Relaxed structures from a DFT study of the gas-phase silylation NbF5 + SiH2Cl2 → Nb(SiHCl2)F4 + HF

They can include metastable forms and fragments. Learned potentials proposed many of the starting structures.

A free molecule (2 Cl, 4 F, 1 H, 1 Nb and 1 Si atoms, singlet), relaxed in ωB97X-D3(BJ):
9
pbc="F F F"
Nb -1.21 -0.107 0.212
Cl 2.53 -0.074 1.41
Si 1.336 -0.092 -0.238
H 1.876 -1.081 -1.191
Cl 1.306 1.757 -1.135
F -1.101 -0.959 -1.454
F -1.913 -1.556 1.098
F -2.183 1.315 -0.441
F -0.641 0.796 1.74

The reactants' complex (2 Cl, 5 F, 2 H, 1 Nb and 1 Si atoms, singlet), relaxed in ωB97X-D3(BJ):
11
pbc="F F F"
Nb 0.013 -1.167 1.232
F -0.754 -0.403 2.738
F 0.704 -2.72 1.895
F 1.487 -0.045 1.457
F 0.505 -1.263 -0.584
F -1.674 -1.755 0.712
Cl -0.292 3.224 -2.286
Si 0.058 1.348 -1.587
H 1.48 1.199 -1.26
H -0.509 0.368 -2.521
Cl -1.017 1.215 0.204
